Relaxed crystal structures

LaTe (Fm-3m), relaxed in LDA:
{"group": "Fm-3m", "cell": {"a": 6.344}, "sites": [["La", "4a", 0, 0, 0], ["Te", "4b", 0.5, 0.5, 0.5]]}

Th2HTe3 (Pnma), relaxed in r2SCAN:
{"group": "Pnma", "cell": {"a": 12.17, "b": 4.199, "c": 12.673}, "sites": [["Th", "4c", 0.0421, 0.25, 0.1823], ["Th", "4c", 0.2016, 0.25, 0.5187], ["H", "4c", 0.3712, 0.25, 0.625], ["Te", "4c", 0.1178, 0.25, 0.94], ["Te", "4c", 0.2992, 0.25, 0.2044], ["Te", "4c", 0.4435, 0.25, 0.8775]]}

Th2HTe3 (Ibam), relaxed in r2SCAN:
{"group": "Ibam", "cell": {"a": 12.496, "b": 8.035, "c": 6.864}, "sites": [["Th", "8j", 0.0812, 0.1919, 0], ["H", "4a", 0, 0, 0.25], ["Te", "4b", 0.5, 0, 0.25], ["Te", "8j", 0.1795, 0.8371, 0]]}

La4ScTe5 (R-3m), relaxed in r2SCAN:
{"group": "R-3m", "cell": {"a": 4.467, "c": 56.179}, "sites": [["La", "6c", 0, 0, 0.2015], ["La", "6c", 0, 0, 0.396], ["Sc", "3a", 0, 0, 0], ["Te", "3b", 0, 0, 0.5], ["Te", "6c", 0, 0, 0.0971], ["Te", "6c", 0, 0, 0.3059]]}

TlCa2Pb2Te5 (I4/mmm), relaxed in r2SCAN:
{"group": "I4/mmm", "cell": {"a": 4.539, "c": 32.785}, "sites": [["Tl", "2a", 0, 0, 0], ["Ca", "4e", 0, 0, 0.3993], ["Pb", "4e", 0, 0, 0.1989], ["Te", "2b", 0, 0, 0.5], ["Te", "4e", 0, 0, 0.1013], ["Te", "4e", 0, 0, 0.3013]]}
